Relaxed surfaces of TlBiKF6 (Pmmm)

Miller indices refer to the conventional cell with roughly a = 3.9 Å, b = 11.8 Å, c = 6.3 Å. A slab's termination, or an adsorbate's site, needn't be the most stable one. Unless it was free, the lattice is the bulk crystal's, which may come from another functional.

A (101) slab (8 Bi, 48 F, 8 K and 8 Tl atoms), relaxed in r2SCAN:
72
Lattice="7.4709 0 0 0 11.7967 0 0 0 27.6103" pbc="T T F"
F 1.35 5.898 7.925
F 4.243 3.857 7.96
F 4.243 7.94 7.96
F 4.086 0 8.057
F 1.311 1.744 8.062
F 1.311 10.052 8.062
Tl 5.991 5.898 8.379
K 5.891 1.87 8.667
K 5.891 9.927 8.667
Bi 2.284 3.873 8.869
Bi 2.284 7.924 8.869
Tl 2.231 0 9.084
F 3.304 5.898 9.595
F 3.317 2.029 9.723
F 7.34 3.824 9.711
F 7.34 7.972 9.711
F 3.317 9.768 9.723
F 0.068 0 9.858
F 2.126 3.939 11.114
F 2.126 7.857 11.114
F 6.186 5.898 11.221
F 2.211 0 11.3
F 6.244 1.822 11.394
F 6.244 9.974 11.394
Bi 7.321 3.879 12.003
Bi 7.321 7.918 12.003
Tl 7.406 0 12.132
K 3.718 1.938 12.27
Tl 3.692 5.898 12.273
K 3.718 9.858 12.27
F 1.008 1.929 12.705
F 0.837 5.898 12.663
F 1.008 9.867 12.705
F 5.299 3.873 13.129
F 5.299 7.924 13.129
F 5.298 0 13.225
F 0.098 0 14.385
F 0.097 3.873 14.481
F 0.097 7.924 14.481
F 4.388 1.929 14.906
F 4.559 5.898 14.948
F 4.388 9.867 14.906
K 1.678 1.938 15.34
Tl 1.704 5.898 15.337
K 1.678 9.858 15.34
Tl 5.46 0 15.478
Bi 5.545 3.879 15.607
Bi 5.545 7.918 15.607
F 6.623 1.822 16.216
F 6.623 9.974 16.216
F 3.185 0 16.31
F 6.681 5.898 16.389
F 3.269 3.939 16.497
F 3.269 7.857 16.497
F 5.328 0 17.752
F 2.078 2.029 17.887
F 5.527 3.824 17.899
F 5.527 7.972 17.899
F 2.078 9.768 17.887
F 2.091 5.898 18.016
Tl 3.165 0 18.526
Bi 3.112 3.873 18.742
Bi 3.112 7.924 18.742
K 6.975 1.87 18.943
K 6.975 9.927 18.943
Tl 6.875 5.898 19.232
F 4.084 1.744 19.548
F 4.084 10.052 19.548
F 1.31 0 19.554
F 1.153 3.857 19.651
F 4.045 5.898 19.685
F 1.153 7.94 19.651

A (010) slab (4 Bi, 24 F, 4 K and 4 Tl atoms), relaxed in r2SCAN:
36
Lattice="3.9374 0 0 0 12.6982 0 0 0 27.3567" pbc="T T F"
Tl 1.969 9.524 7.501
F 0 7.703 7.99
F 0 11.344 7.99
F 1.969 1.13 9.593
F 1.969 5.219 9.593
Bi 0 6.551 9.842
Bi 0 12.496 9.842
F 1.969 7.858 9.879
F 1.969 11.189 9.879
K 1.969 3.175 11.553
F 0 1.264 11.836
F 0 5.085 11.836
F 0 7.719 11.775
F 0 11.329 11.775
K 1.969 9.524 11.904
Tl 0 0 13.678
F 1.969 1.262 13.673
F 1.969 5.087 13.673
Tl 0 6.349 13.678
F 1.969 7.611 13.684
F 1.969 11.436 13.684
K 1.969 3.175 15.453
F 0 7.613 15.521
F 0 11.434 15.521
F 0 1.37 15.581
F 0 4.979 15.581
K 1.969 9.524 15.804
Bi 0 0.202 17.515
F 1.969 1.509 17.478
F 1.969 4.84 17.478
Bi 0 6.147 17.515
F 1.969 7.479 17.764
F 1.969 11.568 17.764
F 0 1.354 19.367
F 0 4.995 19.367
Tl 1.969 3.175 19.856

A (031) slab (8 Bi, 48 F, 8 K and 8 Tl atoms), relaxed in r2SCAN with the first 32 atoms held:
72
Lattice="3.9374 0 0 0 22.4045 0 0 0 27.719" pbc="T T F"
F 0 13.704 11.284
F 1.969 3.068 11.409
F 1.969 10.533 11.521
F 1.969 17.902 11.575
Bi 0 4.181 12.124
K 1.969 7.922 12.112
Tl 1.969 0.407 12.188
Tl 0 11.609 12.188
K 1.969 15.296 12.265
Bi 0 19.038 12.252
F 1.969 5.317 12.801
F 1.969 12.685 12.855
F 1.969 20.15 12.967
F 0 9.514 13.092
F 0 2.03 13.193
F 0 16.883 13.253
F 0 4.181 14.526
F 0 11.733 14.466
F 0 19.101 14.627
F 1.969 8.466 14.752
F 1.969 0.895 14.918
F 1.969 15.931 14.864
Tl 1.969 5.805 15.531
Bi 0 9.578 15.467
K 1.969 13.32 15.455
Tl 0 17.007 15.531
Bi 0 2.031 15.595
K 1.969 20.693 15.608
F 1.969 10.714 16.144
F 1.969 18.083 16.198
F 1.969 3.143 16.31
F 0 14.912 16.435
F 1.969 20.386 7.848
F 0 8.179 7.902
F 0 15.658 8.028
F 0 0.943 8.052
F 1.969 5.45 8.065
F 1.969 12.698 8.059
K 1.969 2.663 8.636
Tl 1.969 17.498 8.55
K 1.969 9.949 8.771
Bi 0 21.311 8.841
Tl 0 6.373 8.954
Bi 0 13.7 8.992
F 1.969 22.343 9.581
F 0 4.263 9.67
F 1.969 7.441 9.659
F 1.969 14.764 9.727
F 0 11.455 9.925
F 0 18.975 9.864
F 0 21.229 11.11
F 0 6.341 11.228
F 0 22.275 16.491
F 0 7.387 16.609
F 0 17.161 17.794
F 0 9.64 17.855
F 0 1.949 18.049
F 1.969 13.852 17.992
F 1.969 6.272 18.138
F 1.969 21.175 18.06
Bi 0 14.916 18.727
Tl 0 22.243 18.765
Bi 0 7.305 18.878
K 1.969 18.667 18.948
K 1.969 3.549 19.083
Tl 1.969 11.117 19.169
F 1.969 0.761 19.654
F 0 5.269 19.667
F 0 12.957 19.691
F 1.969 15.917 19.66
F 0 20.436 19.817
F 1.969 8.229 19.871

A (132) slab (10 Bi, 60 F, 10 K and 10 Tl atoms), relaxed in r2SCAN with the first 18 atoms held:
90
Lattice="10.1155 0 0 -0.9199 13.933 0 0 0 24.4028" pbc="T T F"
F 8.458 2.763 11.99
F -0.101 4.989 11.965
F 1.443 7.301 11.975
F 2.939 9.73 11.989
F 6.949 0.505 12.066
F 4.508 12.112 12.079
K 9.656 0.384 12.249
Tl 6.13 2.63 12.201
K 2.605 4.876 12.154
Bi 9.196 7.211 12.161
Tl 5.67 9.597 12.201
Bi 2.145 11.983 12.242
F 5.311 4.755 12.337
F 6.833 7.082 12.324
F 2.246 0.271 12.438
F 3.803 2.497 12.413
F 8.401 9.463 12.414
F -0.217 11.892 12.428
F 0.912 5.164 6.853
F 5.147 8.073 6.92
F 8.148 12.553 7.484
K 9.285 7.04 7.75
F 4.615 5.334 7.873
Tl 1.879 12.003 7.887
Bi 5.42 9.784 8.011
K 5.808 2.981 8.051
F 3.149 3.087 8.144
Tl 2.541 5.165 8.129
Bi 9.328 0.556 8.248
F 1.702 7.32 8.23
F 4.311 12.478 8.238
F 7.073 0.695 8.348
F 8.538 3.339 8.25
F 3.117 9.784 8.285
F 7.34 8.906 8.466
F 0.165 13.681 8.956
F 1.141 4.402 9.715
F 4.883 8.643 9.719
Tl 8.823 10.857 9.845
F 6.068 11.172 9.917
F -0.058 1.885 10.043
F 8.527 6.045 10.031
K 5.862 6.237 9.985
F 7.741 13.504 10.002
K 2.598 1.612 10.13
F 3.211 6.335 10.082
F 0.006 8.409 10.077
Bi 2.245 8.444 10.088
Bi 5.175 13.317 10.1
Tl 9.109 3.905 10.216
F 5.279 1.59 10.329
F 1.44 10.921 10.309
F 6.807 3.801 10.356
F 2.849 13.17 10.4
F 5.454 1.459 14.047
F 8.492 6.023 14.003
F 6.982 3.67 14.074
F -0.215 8.273 14.093
Tl 3.152 1.355 14.186
K 9.662 3.648 14.272
Bi 6.166 5.876 14.303
Bi 9.095 10.749 14.314
F 1.22 10.784 14.325
F 8.13 12.858 14.321
F 2.204 3.375 14.359
F 3.6 5.689 14.401
K 5.479 12.957 14.417
F 2.814 13.149 14.372
F 5.273 8.022 14.486
Tl 2.518 8.336 14.558
F 1.005 0.859 14.688
F 6.458 10.55 14.684
F 1.06 5.513 15.447
F 4.001 10.287 15.936
F 5.187 4.566 16.055
F 8.224 9.409 16.118
F 3.723 1.921 16.153
Bi 2.932 4.705 16.154
F 7.03 6.715 16.165
F -0.477 11.873 16.173
Tl 9.72 0.095 16.274
F 9.112 2.173 16.258
K 6.452 2.279 16.352
Bi 5.921 9.409 16.392
Tl 9.462 7.191 16.516
F 6.726 13.859 16.53
K 2.056 12.153 16.653
F 3.193 6.64 16.919
F 1.234 0.096 17.55
F 6.194 11.12 17.483
